Relaxed structures: amorphous SiO2/HfO2 with an oxide layer of 75% Zr and 25% Bi

Each slab has the added oxide between SiO2 below and HfO2 above. Learned potentials melted, quenched and relaxed it. DFT then relaxed only its middle, for up to 12 steps.

A slab (Bi2Hf24O111Si24Zr6), relaxed in r2SCAN:
167
Lattice="10.5 0 0 0 10.5 0 0 0 29" pbc="T T F"
O 7.487 4.775 5.024
O 4.785 4.361 5.133
O 6.222 2.207 5.296
O 2.153 3.563 5.493
O 9.976 4.324 5.457
O 9.567 6.902 5.489
Si 6.265 3.812 5.582
O 1.538 8.068 5.709
O 0.274 1.742 5.783
Si 8.825 5.439 5.787
O 8.296 1.01 5.95
O 9.984 9.557 5.878
O 6.051 10.086 5.856
Si 0.625 3.317 6.027
Si 3.409 4.463 6.016
O 2.889 5.972 6.038
O 4.306 8.141 6.113
Si 10.488 8.053 6.227
Si 6.728 1.001 6.28
Si 9.77 0.587 6.371
Si 2.859 7.511 6.478
Si 5.507 8.925 6.859
O 6.395 3.799 7.203
O 8.242 5.737 7.273
O 6.797 7.999 7.297
O 3.838 4.085 7.55
O 0.604 3.731 7.582
O 6.477 1.127 7.908
O 0.049 7.833 7.879
O 9.853 0.628 7.977
Si 7.15 6.618 8.09
O 2.609 7.785 8.061
Si 5.287 4.387 8.212
O 4.895 9.647 8.178
O 5.663 5.964 8.278
Si 1.303 8.31 8.835
Si 5.716 0.242 9.028
O 1.364 9.929 8.962
Si 0.789 3.528 9.236
Si 0.218 0.515 9.291
O 7.737 7.056 9.504
O 0.839 1.955 9.556
O 5.462 3.716 9.665
O 4.527 0.875 9.938
O 10.133 4.367 10.024
O 6.854 10.141 10.02
O 2.174 3.851 10.107
O 1.338 7.784 10.352
O 9.805 0.164 10.549
Si 7.268 6.758 11.014
O 5.927 5.885 11.082
Si 5.533 4.344 11.164
Si 4.015 0.358 11.396
Si 2.785 3.364 11.533
Si 9.672 4.819 11.547
O 2.853 9.736 11.481
O 8.474 5.91 11.613
Si 6.815 9.711 11.59
O 4.054 4.312 11.77
O 6.854 8.11 11.762
Si 1.735 8.533 11.762
O 3.299 1.776 11.946
O 6.498 3.496 12.105
O 5.387 10.317 12.123
Si 9.772 10.386 12.143
O 9.07 3.502 12.284
O 0.334 5.588 12.325
O 0.344 9.166 12.336
O 8.153 10.133 12.415
O 2.352 7.473 12.788
O 1.97 3.559 12.921
O 10.111 1.066 13.155
Si 7.711 3.455 13.189
Bi 1.648 5.823 13.86
O 7.438 2.058 14.017
Zr 2.956 2.218 14.286
O 7.756 4.597 14.317
O 4.442 0.824 14.404
O 4.664 3.422 14.851
Zr 9.147 1.078 14.962
O 9.96 9.644 15.011
O 9.79 2.951 15.341
O 1.713 1.085 15.395
Zr 5.75 1.746 15.416
O 2.189 3.599 15.627
O 2.598 8.656 15.605
O 10.338 6.069 15.935
O 4.013 6.216 15.991
Zr 8.806 4.674 16.061
Bi 8.846 8.035 16.09
Zr 1.109 9.742 16.245
O 7.431 0.796 16.28
O 7.448 6.269 16.527
Hf 3.9 4.382 16.593
Hf 0.815 2.525 16.771
O 10.095 0.871 16.907
O 4.328 2.018 16.919
Hf 3.85 7.941 16.98
O 0.139 8.172 17.362
O 10.366 4.097 17.642
O 7.865 3.948 17.681
O 5.027 9.622 17.751
O 5.348 4.404 18.005
O 2.36 4.736 17.976
O 8.3 9.079 17.959
O 2.296 9.966 17.988
Hf 0.681 6.115 18.052
Hf 7.929 0.633 18.312
O 2.481 7.333 18.253
Hf 3.837 0.758 18.397
O 1.931 2.027 18.364
Zr 6.896 5.886 18.385
O 5.274 7.179 18.398
O 9.125 6.172 18.659
O 6.172 1.523 18.805
O 9.073 1.92 19.228
Hf 9.132 3.83 19.384
Hf 5.777 8.741 19.583
Hf 1.873 8.764 19.643
Hf 5.536 3.235 19.67
Hf 2.312 3.54 19.659
Hf 9.175 8.147 19.654
O 0.531 7.218 19.823
O 3.87 2.08 19.914
O 7.279 7.348 19.898
O 7.383 9.972 20.048
O 0.49 4.489 20.063
O 7.25 4.483 20.081
O 0.199 9.737 20.063
O 3.869 9.669 20.084
O 3.943 4.586 20.182
O 2.113 3.409 21.75
O 5.616 3.406 21.748
O 9.11 3.408 21.747
O 5.611 8.658 21.748
O 2.118 8.659 21.754
O 9.112 8.657 21.75
O 2.113 0.687 21.946
O 5.611 0.686 21.947
O 9.113 0.684 21.944
O 2.114 5.937 21.944
O 5.614 5.935 21.942
O 9.114 5.936 21.945
Hf 0.363 4.824 22.232
Hf 3.863 4.823 22.231
Hf 7.362 4.823 22.231
Hf 0.363 10.074 22.235
Hf 3.862 10.072 22.236
Hf 7.361 10.073 22.232
Hf 2.113 2.16 23.334
Hf 5.612 2.16 23.335
Hf 9.112 2.161 23.332
Hf 2.115 7.408 23.337
Hf 5.614 7.409 23.332
Hf 9.114 7.409 23.335
O 0.36 3.456 23.706
O 3.864 3.455 23.706
O 7.363 3.457 23.709
O 0.362 8.705 23.71
O 3.866 8.704 23.712
O 7.36 8.706 23.707
O 0.362 1.015 23.759
O 3.861 1.013 23.761
O 7.363 1.014 23.757
O 0.364 6.263 23.759
O 3.865 6.262 23.757
O 7.364 6.264 23.756

A slab (Bi2Hf24O111Si24Zr6), relaxed in r2SCAN:
167
Lattice="10.5 0 0 0 10.5 0 0 0 29" pbc="T T F"
O 8.751 1.072 5.257
O 0.899 1.515 5.374
O 9.747 3.645 5.465
O 7.981 8.925 5.535
O 6.188 0.344 5.735
O 9.071 6.394 5.741
O 3.649 1.097 5.789
Si 9.928 2.061 5.845
Si 7.746 10.481 5.974
O 7.373 4.471 6.113
Si 8.949 4.845 6.246
Si 2.13 1.106 6.372
Si 8.864 7.868 6.416
O 10.311 8.581 6.495
Si 5.07 1.144 6.587
O 5.533 2.681 6.753
O 1.906 10.106 6.949
Si 6.373 3.944 7.264
O 9.815 1.931 7.474
O 2.064 2.247 7.506
O 8.029 0.079 7.58
O 5.334 5.141 7.605
Si 0.784 9.171 7.632
O 9.45 4.824 7.803
O 8.181 7.773 7.901
O 4.922 0.519 8.087
O 1.421 7.861 8.318
Si 9.256 0.728 8.412
O 7.304 3.575 8.557
O 10.433 10.126 8.644
O 3.167 4.187 8.754
Si 4.35 5.271 8.873
Si 2.384 2.801 8.969
O 3.718 6.763 8.953
Si 8.508 4.5 9.115
Si 2.66 7.909 9.394
O 3.357 9.375 9.435
Si 4.127 0.307 9.466
Si 8.29 7.432 9.472
O 3.176 1.595 9.733
O 7.904 5.889 9.666
O 1.056 3.025 9.798
O 8.797 1.143 9.898
O 5.13 4.941 10.225
O 9.706 7.756 10.214
O 0.63 5.589 10.329
O 7.174 8.312 10.252
O 9.246 3.827 10.38
O 5.164 0.306 10.713
Si 0.306 4.069 10.749
O 1.889 7.739 10.83
Si 0.422 7.032 11.037
Si 8.921 0.974 11.512
Si 4.935 4.553 11.777
Si 7.289 8.792 11.777
O 8.214 10.066 11.941
O 10.441 0.948 12.044
O 5.594 3.093 11.991
O 3.344 4.481 12.137
O 8.025 2.073 12.294
O 0.762 3.842 12.264
Si 4.927 10.444 12.271
O 5.738 8.974 12.374
O 5.756 5.621 12.618
O 0.108 6.936 12.62
O 3.43 10.328 12.758
O 7.738 7.679 12.857
Si 6.584 2.324 12.995
Si 2.188 3.829 13.088
Zr 1.504 0.548 13.241
O 5.846 0.871 13.25
O 2.515 2.311 13.455
O 3.79 7.108 13.67
O 1.203 9.155 13.653
Zr 5.702 7.191 13.817
O 9.244 4.835 14.241
Zr 9.091 6.837 14.206
Zr 1.918 7.421 14.17
O 6.779 3.046 14.415
O 1.903 4.743 14.407
O 7.054 6.152 14.979
O 0.373 6.651 15.238
O 1.038 0.821 15.257
O 5.571 8.718 15.378
Hf 7.737 4.339 15.575
Zr 0.283 4.676 15.727
O 8.823 8.248 15.692
Bi 7.361 10.113 15.651
Bi 3.988 10.135 15.846
O 2.563 8.053 15.972
O 9.413 3.116 16.11
O 5.708 0.882 16.445
Si 0.299 0.36 16.576
O 9.192 0.477 16.702
O 9.129 5.627 16.721
O 0.818 9.556 17.4
O 7.187 3.656 17.465
O 1.015 4.186 17.595
Zr 9.011 7.511 17.582
O 7.244 9.083 17.637
O 0.56 1.476 17.845
O 4.083 9.151 17.777
O 3.639 1.207 17.869
Hf 8.989 2.368 17.944
O 3.92 3.712 17.864
O 7.211 6.533 17.988
O 3.98 6.58 17.954
O 0.477 6.901 18.032
Hf 2.272 7.819 17.959
Hf 5.531 2.337 18.089
O 7.349 1.311 18.322
Hf 5.639 7.779 18.305
Hf 2.24 2.685 18.376
O 9.237 3.888 19.248
O 9.301 9.081 19.234
Hf 7.471 5.04 19.361
Hf 3.975 5.115 19.417
Hf 0.455 5.301 19.368
Hf 7.591 10.188 19.43
Hf 0.45 10.323 19.427
O 2.171 9.159 19.546
Hf 3.888 10.385 19.453
O 5.758 3.947 19.553
O 5.729 9.205 19.724
O 9.305 1.103 19.832
O 5.384 1.294 19.836
O 2.188 3.955 19.849
O 9.154 6.348 19.838
O 2.213 6.451 19.811
O 2.13 1.206 19.899
O 5.634 6.475 19.912
O 0.42 0.038 21.524
O 3.921 0.033 21.522
O 7.425 0.032 21.523
O 0.428 5.289 21.529
O 3.92 5.281 21.527
O 7.421 5.283 21.524
O 0.423 2.566 21.715
O 3.923 2.559 21.719
O 7.425 2.559 21.718
O 0.425 7.814 21.718
O 3.923 7.808 21.721
O 7.425 7.809 21.719
Hf 2.171 1.448 22.005
Hf 5.672 1.446 22.006
Hf 9.175 1.446 22.008
Hf 2.173 6.696 22.013
Hf 5.673 6.695 22.01
Hf 9.175 6.697 22.009
Hf 0.424 4.032 23.11
Hf 3.922 4.031 23.11
Hf 7.424 4.03 23.108
Hf 0.424 9.284 23.108
Hf 3.924 9.282 23.107
Hf 7.425 9.282 23.108
O 2.172 0.076 23.477
O 5.673 0.074 23.479
O 9.171 0.075 23.483
O 2.171 2.882 23.534
O 5.674 2.882 23.532
O 9.175 2.883 23.536
O 2.173 5.325 23.489
O 5.671 5.324 23.482
O 9.171 5.324 23.48
O 2.173 8.136 23.537
O 5.674 8.133 23.533
O 9.175 8.133 23.535

A slab (Bi2Hf24O111Si24Zr6), relaxed in r2SCAN:
167
Lattice="10.5 0 0 0 10.5 0 0 0 30" pbc="T T F"
O 8.5 3.417 5.312
O 6.526 1.433 5.831
Si 7.221 2.867 6.232
O 3.839 0.305 6.4
O 5.876 3.805 6.445
Si 9.366 3.855 6.702
Si 5.399 0.698 6.797
O 0.466 3.497 6.922
O 9.153 5.465 6.854
O 6.089 9.77 7.065
O 1.533 9.385 7.251
Si 2.679 0.043 7.548
O 3.312 3.668 7.545
O 8.234 2.994 7.584
O 7.688 7.738 7.642
O 1.906 1.447 7.78
Si 1.785 3.06 7.847
Si 4.943 3.433 7.755
O 5.182 1.82 7.987
Si 8.811 6.591 7.975
O 10.291 7.312 8.167
Si 6.584 8.789 8.232
Si 1.046 8.331 8.43
O 5.672 4.279 8.935
O 2.461 7.602 8.874
O 5.242 8.067 8.855
O 3.459 9.999 8.894
O 8.081 5.749 9.172
O 1.367 3.552 9.343
O 7.314 9.8 9.281
Si 3.756 8.474 9.426
O 0.505 9.265 9.644
Si 6.902 4.842 9.873
O 7.489 3.569 10.694
Si 7.434 10.249 10.845
Si 1.088 3.814 10.913
O 6.606 1.146 10.963
O 3.933 8.216 10.99
O 9.062 10.37 11.038
O 6.314 5.777 11.063
Si 10.369 9.423 11.076
O 0.197 5.203 11.194
O 0.382 2.445 11.463
O 2.534 3.772 11.605
O 10.247 7.901 11.618
Si 6.645 2.584 11.688
O 5.165 3.231 11.983
O 7.016 9.288 12.05
O 3.961 5.703 12.13
Si 9.99 6.365 12.143
O 0.819 10.273 12.07
Si 4.063 7.31 12.337
Si 3.86 4.13 12.443
O 8.36 6.519 12.388
Si 0.741 1.318 12.566
Si 6.735 6.229 12.56
O 5.611 7.387 12.951
O 7.509 2.354 13.058
O 2.233 1.539 13.184
O 2.785 7.805 13.159
O 9.544 4.083 13.412
O 9.989 1.427 13.649
O 0.205 6.413 13.613
Si 8.889 2.675 13.829
O 6.705 5.332 13.926
Bi 8.219 9.088 13.868
O 3.644 3.883 14.025
O 4.442 0.237 14.391
Si 2.923 0.777 14.453
Zr 1.442 7.973 14.63
O 1.906 10.06 14.765
O 6.896 10.076 14.998
Zr 10.248 4.929 15.134
O 8.697 2.855 15.436
Si 2.912 3.535 15.43
O 1.315 3.834 15.391
O 8.065 7.531 15.525
Si 5.54 0.166 15.614
O 2.929 1.897 15.653
O 2.941 7.435 15.667
Zr 6.902 5.891 15.848
O 10.217 9.007 15.762
O 0.53 6.613 16.046
O 5.895 1.629 16.195
Bi 0.474 0.358 16.47
O 3.559 4.396 16.604
O 8.885 5.311 16.624
O 6.29 4.27 16.879
O 5.353 6.774 16.86
O 5.013 9.756 16.876
Zr 7.496 2.341 17.054
Hf 9.527 7.427 17.087
O 8.825 0.716 17.239
Hf 3.764 8.162 17.197
O 2.029 9.56 17.446
Zr 4.816 5.085 18.009
O 3.235 6.516 18.5
O 7.922 6.66 18.48
O 10.01 8.734 18.619
O 6.934 1.175 18.819
O 7.706 3.537 18.77
O 0.167 6.293 18.775
O 0.216 3.74 18.949
O 0.324 0.783 18.975
O 3.791 1.035 18.978
O 7.14 9.146 19.004
O 3.548 3.919 19.114
Hf 8.807 10.392 19.128
Hf 9.017 5.019 19.221
O 3.837 8.947 19.156
Hf 1.824 5.044 19.321
Hf 5.457 10.325 19.366
Zr 2.141 10.359 19.351
O 5.472 6.446 19.949
Hf 7.224 7.593 20.309
Hf 0.071 7.674 20.435
Hf 0.21 2.336 20.473
Hf 3.791 2.448 20.508
Hf 7.154 2.487 20.497
Hf 3.803 7.441 20.493
O 8.897 1.277 20.589
O 8.937 6.424 20.748
O 1.931 6.474 20.712
O 2.005 1.347 20.778
O 1.768 9.005 20.82
O 5.48 1.157 20.855
O 5.512 3.69 20.899
O 8.948 3.786 20.94
O 8.969 9.01 20.899
O 1.849 3.811 20.951
O 5.481 8.874 20.951
O 0.195 2.585 22.579
O 3.692 2.578 22.581
O 7.189 2.582 22.584
O 0.193 7.835 22.58
O 3.694 7.83 22.572
O 7.193 7.833 22.576
O 0.192 5.112 22.777
O 3.693 5.104 22.768
O 7.194 5.108 22.771
O 0.195 10.361 22.767
O 3.695 10.356 22.774
O 7.195 10.361 22.769
Hf 1.94 3.993 23.063
Hf 5.443 3.989 23.062
Hf 8.944 3.996 23.065
Hf 1.944 9.244 23.058
Hf 5.445 9.243 23.058
Hf 8.945 9.244 23.059
Hf 0.195 1.328 24.161
Hf 3.694 1.327 24.165
Hf 7.194 1.327 24.165
Hf 0.194 6.582 24.165
Hf 3.694 6.577 24.156
Hf 7.194 6.58 24.16
O 1.94 2.62 24.537
O 5.439 2.622 24.541
O 8.946 2.62 24.535
O 1.946 7.872 24.531
O 5.443 7.872 24.53
O 8.943 7.874 24.533
O 1.942 0.178 24.587
O 5.447 0.18 24.586
O 8.945 0.179 24.587
O 1.946 5.431 24.588
O 5.444 5.431 24.582
O 8.941 5.432 24.593

A slab (Bi2Hf24O111Si24Zr6), relaxed in r2SCAN:
167
Lattice="10.5 0 0 0 10.5 0 0 0 29" pbc="T T F"
O 1.021 2.878 5.193
O 8.848 3.365 5.173
O 9.662 0.844 5.324
O 8.934 8.699 5.321
O 3.728 3.622 5.359
O 1.872 5.429 5.38
O 8.555 5.945 5.403
O 5.6 1.878 5.661
Si 10.038 2.383 5.713
O 6.349 4.383 5.655
Si 2.183 3.877 5.789
Si 7.954 4.515 5.92
O 3.03 7.819 6.008
Si 5.149 3.364 6.107
Si 9.135 7.288 6.122
Si 8.817 10.15 6.056
O 4.617 9.996 6.176
O 7.244 10.468 6.172
Si 1.817 6.752 6.335
O 0.26 7.228 6.3
Si 5.798 0.552 6.552
Si 4.233 8.568 6.842
O 5.679 7.827 7.037
O 10.024 2.492 7.341
O 2.139 3.711 7.41
O 8.171 4.303 7.535
O 8.223 7.359 7.481
O 9.385 9.998 7.557
O 4.959 3.397 7.735
O 2.187 6.271 7.847
O 5.723 0.973 8.134
Si 6.803 7.678 8.206
Si 9.48 3.697 8.283
O 0.044 4.913 8.386
Si 1.66 4.864 8.442
O 3.749 8.803 8.356
O 1.15 9.013 8.354
Si 10.202 9.527 8.838
Si 5.413 2.39 8.941
O 6.29 6.447 9.127
O 7 8.96 9.206
Si 2.409 8.698 9.327
O 0.001 0.353 9.695
O 9.518 3.255 9.826
O 9.431 8.488 9.823
O 6.657 2.822 9.909
O 4.137 2.508 9.959
O 2.328 4.608 9.977
O 8.495 5.607 10.16
O 1.992 7.301 10.152
O 2.423 9.932 10.391
O 1.669 2.03 10.471
Si 7.016 6.152 10.541
Si 7.976 8.822 10.55
Si 2.854 3.041 10.747
Si 1.206 0.495 10.755
Si 9.397 4.497 10.894
Si 1.765 5.984 11.092
O 6.195 5.004 11.325
O 0.281 5.279 11.314
O 7.302 7.535 11.327
Si 6.824 3.489 11.426
O 8.204 9.991 11.602
O 8.391 3.774 11.957
O 0.678 0.232 12.228
O 2.942 3.379 12.277
O 2.66 6.096 12.343
O 6.137 2.6 12.543
Zr 9.501 10.236 13.212
Si 2.784 3.422 13.932
O 9.215 8.415 13.887
O 8.454 1.199 13.993
Zr 6.792 2.066 14.35
O 2.185 2.013 14.439
O 4.243 3.924 14.421
O 1.716 4.611 14.422
Bi 2.428 6.755 14.497
O 0.404 10.096 15.075
O 5.521 0.767 15.158
O 5.95 6.252 15.15
O 0.592 6.67 15.627
Bi 6.729 8.181 15.647
Hf 9.927 8.388 15.754
O 6.722 3.31 15.896
O 9.338 3.404 15.932
Zr 5.139 4.777 16.032
Hf 1.381 1.057 16.075
O 8.403 6.968 16.132
O 3.187 0.053 16.216
Zr 0.365 4.583 16.169
O 3.427 6.135 16.216
O 8.402 9.715 16.165
Si 4.51 1.045 16.378
O 4.144 2.594 16.674
O 1.365 2.973 16.722
Hf 8.072 3.362 17.518
O 10.282 0.769 17.668
O 6.903 5.083 17.715
O 5.021 0.544 17.846
O 7.545 1.441 17.925
O 9.568 4.936 17.922
O 1.704 4.999 17.924
O 1.895 8.322 17.897
O 7.057 8.35 17.891
O 4.432 8.22 18.038
O 9.727 8.289 17.957
O 4.337 4.838 18.061
Hf 8.471 10.161 18.14
O 2.256 1.253 18.195
Hf 2.917 3.248 18.243
Zr 8.296 6.65 18.249
Hf 3.06 6.628 18.291
Zr 3.164 9.889 18.421
Hf 0.549 1.303 19.508
Hf 5.981 1.378 19.507
O 6.902 3.216 19.485
Hf 5.75 4.862 19.544
Hf 0.532 8.311 19.538
Hf 5.776 8.369 19.549
Hf 0.369 4.789 19.559
O 6.967 10.097 19.686
O 4.371 2.908 19.825
O 9.653 2.991 19.821
O 1.625 3.146 19.774
O 1.616 6.582 19.787
O 6.881 6.595 19.765
O 1.67 9.991 19.846
O 9.573 6.56 19.945
O 9.633 10.09 19.929
O 4.325 6.541 19.977
O 4.405 9.998 20.033
O 0.244 1.292 21.616
O 5.497 1.295 21.636
O 0.244 4.787 21.62
O 5.495 4.794 21.635
O 0.245 8.293 21.618
O 5.497 8.289 21.634
O 2.969 1.291 21.823
O 8.216 1.288 21.819
O 2.97 4.788 21.825
O 8.215 4.79 21.813
O 2.971 8.293 21.824
O 8.216 8.288 21.81
Hf 4.087 3.039 22.121
Hf 9.333 3.04 22.098
Hf 4.088 6.541 22.118
Hf 9.335 6.539 22.098
Hf 4.085 10.042 22.117
Hf 9.333 10.039 22.097
Hf 1.492 1.289 23.206
Hf 6.752 1.287 23.217
Hf 1.496 4.786 23.208
Hf 6.752 4.789 23.214
Hf 1.496 8.29 23.205
Hf 6.753 8.286 23.213
O 0.202 3.039 23.573
O 2.644 3.037 23.642
O 5.457 3.043 23.594
O 7.9 3.04 23.631
O 0.203 6.54 23.572
O 2.642 6.539 23.634
O 5.456 6.541 23.594
O 7.901 6.539 23.629
O 0.2 10.045 23.571
O 2.641 10.04 23.638
O 5.456 10.042 23.589
O 7.9 10.033 23.631

A slab (Bi2Hf24O111Si24Zr6), relaxed in r2SCAN:
167
Lattice="10.5 0 0 0 10.5 0 0 0 29" pbc="T T F"
O 0.058 4.29 5.012
O 0.013 8.662 5.004
O 9.067 2.102 5.121
O 8.322 10.027 5.083
O 1.52 6.485 5.255
O 8.272 7.332 5.278
O 2.578 8.879 5.344
O 6.614 1.457 5.402
O 2.605 4.09 5.377
O 8.034 4.657 5.474
Si 9.26 3.594 5.681
Si 1.286 8.006 5.733
Si 9.034 8.709 5.654
Si 8.101 0.973 5.757
Si 1.323 4.971 5.752
O 4.821 10.1 5.767
O 4.25 2.17 5.861
O 4.728 7.453 5.898
O 4.949 4.838 6.2
Si 3.943 8.838 6.194
Si 5.319 1.043 6.257
Si 3.852 3.66 6.29
Si 8.076 6.075 6.281
Si 5.199 6.271 6.904
O 6.773 6.34 7.165
O 9.481 3.463 7.298
O 1.049 8.034 7.345
O 9.126 8.83 7.278
O 8.233 0.871 7.38
O 1.112 4.947 7.38
O 9.29 6.03 7.363
O 5.707 0.946 7.848
O 3.523 3.583 7.85
O 3.565 8.89 7.773
Si 10.117 4.784 8.002
Si 10.39 8.672 8.281
O 4.507 6.543 8.352
Si 7.152 0.854 8.599
O 1.491 1.993 8.627
O 0.15 10.152 8.897
Si 4.102 7.977 9.044
Si 2.696 3.002 9.088
O 10.009 7.578 9.399
O 7.324 10.065 9.529
Si 0.83 0.907 9.62
O 7.268 2.154 9.575
O 9.957 4.543 9.581
O 5.439 8.373 9.921
O 2.797 7.966 10.001
O 3.783 2.327 10.072
O 1.836 3.974 10.062
O 10.397 1.962 10.468
O 1.934 0.309 10.624
Si 0.327 3.588 10.568
Si 6.747 9.07 10.668
Si 9.621 7.538 10.97
O 8.08 8.139 11.047
Si 7.211 2.579 11.15
O 7.609 4.123 11.382
Si 2.104 7.906 11.472
Si 4.119 2.47 11.646
O 0.494 8.25 11.56
O 5.71 2.354 11.763
O 9.543 6.167 11.801
O 2.405 6.381 11.929
O 8.157 1.585 12.012
O 6.274 9.682 12.073
Si 2.297 0.173 12.198
O 0.198 3.722 12.155
O 3.455 3.808 12.257
O 2.709 9.108 12.396
O 3.623 1.123 12.462
Bi 6.981 5.752 12.573
Si 3.065 5.257 12.935
O 1.066 0.723 13.076
Zr 9.754 1.737 13.15
O 4.455 5.828 13.507
Zr 10.211 5.254 13.551
Zr 5.825 0.118 13.841
O 1.866 5.109 14.031
O 9.305 3.429 14.238
O 6.492 4.473 14.168
O 8.443 6.213 14.155
O 6.33 1.825 14.498
O 8.981 0.597 14.556
O 4.144 9.875 14.605
O 0.176 6.642 14.997
Hf 7.526 3.164 15.383
Hf 5.149 5.419 15.452
O 6.575 9.641 15.551
O 3.987 7.111 15.751
Bi 2.134 0.381 15.866
O 3.514 4.525 16.126
Zr 1.967 6.202 16.067
Hf 8.904 6.672 16.188
Zr 4.703 8.924 16.318
O 6.662 6.547 16.391
Hf 8.53 10.38 16.445
O 8.789 4.716 16.609
O 0.039 0.204 16.721
O 6.185 3.964 16.68
O 2.16 8.876 16.658
O 7.681 1.7 16.827
O 1.178 4.511 16.937
O 4.01 0.31 17.026
O 8.564 8.462 17.292
O 1.806 2.024 17.442
O 0.307 6.816 17.398
Hf 2.981 3.723 17.953
O 2.705 6.601 18.019
Hf 6.764 5.339 18.114
Hf 10.346 4.849 18.371
O 4.418 8.757 18.411
O 8.852 0.33 18.548
Zr 0.245 1.249 18.485
O 4.73 5.166 18.492
O 8.667 6.092 18.532
Hf 1.492 8.196 18.526
O 9.541 2.998 18.611
Hf 7.642 1.991 18.855
Hf 4.223 0.39 19.046
O 3.94 2.341 18.996
O 6.416 7.101 19.231
Hf 4.31 6.927 19.341
O 6.169 0.632 19.414
O 1.642 4.206 19.447
Hf 8.469 7.91 19.415
O 1.413 10.31 19.355
O 6.966 3.865 19.601
O 10.418 7.778 19.763
O 2.579 7.603 20.253
O 8.148 1.636 20.762
O 0.279 1.995 20.788
O 3.483 10.356 20.877
O 10.405 5.333 20.968
O 8.162 6.448 21.075
O 8.334 9.278 21.131
O 4.745 5.662 21.191
O 5.649 9.036 21.272
Hf 1.253 3.831 21.437
Hf 6.679 0.382 21.54
Hf 1.538 0.485 21.472
Hf 6.237 4.143 21.458
O 5.542 2.221 21.613
Hf 1.145 7.092 21.694
O 0.686 9.061 21.809
O 2.565 2.381 21.964
Hf 6.816 7.565 22.22
Hf 9.236 2.067 22.383
O 2.181 5.287 22.443
O 7.87 3.562 22.504
Hf 9.025 5.375 22.6
Hf 4.024 9.201 22.675
Hf 9.409 9.345 22.841
O 6.747 5.638 22.906
O 2.728 7.615 22.901
O 8.059 0.523 23.048
O 0.057 0.617 22.993
Hf 4.151 1.972 23.046
O 10.332 3.755 23.025
Hf 4.035 5.875 23.006
O 10.108 7.035 23.086
O 2.829 0.264 23.205
O 5.343 0.282 23.166
O 5.113 7.588 23.439
O 4.482 3.922 23.52
O 7.875 8.323 23.613
